Relaxed structures: P-3m1 SiTe2(0001) on C2/m In2Ge2O7(010)

8 cells of SiTe2(0001) on 3 of In2Ge2O7(010), with [11-20] along [101]; the film is strained by +0.5% and −3.0% in the plane and +1.6% along its normal. The learned potential PET-MAD placed the film on the substrate, for up to three pairs of terminations. DFT then relaxed up to 6 Å on each side of the interface, with the rest of the substrate held and the rest of the film rigid, and the same atoms of each slab alone.

The strained slab of P-3m1 SiTe2(0001) alone (16 Si and 32 Te atoms), relaxed in r2SCAN+rVV10:
48
Lattice="3.5105 6.5385 0 -11.305 6.5385 0 0 0 23.04" pbc="T T F"
Te -4.409 3.254 6.473
Te -0.705 3.254 6.473
Te -10.062 6.523 6.473
Te -6.358 6.523 6.473
Te -2.654 6.523 6.473
Te 1.05 6.523 6.473
Te -8.306 9.792 6.473
Te -4.603 9.792 6.473
Si -0.627 1.101 8.091
Si -6.28 4.37 8.091
Si -2.576 4.37 8.091
Si 1.128 4.37 8.091
Si -8.229 7.64 8.091
Si -4.524 7.64 8.091
Si -0.821 7.64 8.091
Si -6.473 10.909 8.091
Te -2.497 2.207 9.714
Te -8.15 5.476 9.714
Te -4.446 5.476 9.714
Te -0.742 5.476 9.714
Te -10.098 8.746 9.714
Te -6.395 8.746 9.714
Te -2.691 8.745 9.714
Te -8.343 12.015 9.714
Te -4.351 3.329 13.202
Te -0.648 3.329 13.202
Te -10.004 6.599 13.202
Te -6.3 6.599 13.202
Te -2.596 6.599 13.202
Te 1.108 6.599 13.202
Te -8.249 9.868 13.202
Te -4.545 9.868 13.202
Si -0.562 1.162 14.845
Si -6.214 4.431 14.845
Si -2.51 4.431 14.845
Si 1.194 4.431 14.845
Si -8.163 7.701 14.845
Si -4.459 7.701 14.845
Si -0.755 7.701 14.845
Si -6.407 10.97 14.845
Te -2.43 2.258 16.471
Te -8.083 5.527 16.471
Te -4.379 5.527 16.471
Te -0.675 5.527 16.471
Te -10.031 8.796 16.471
Te -6.328 8.796 16.471
Te -2.624 8.796 16.471
Te -8.276 12.066 16.471
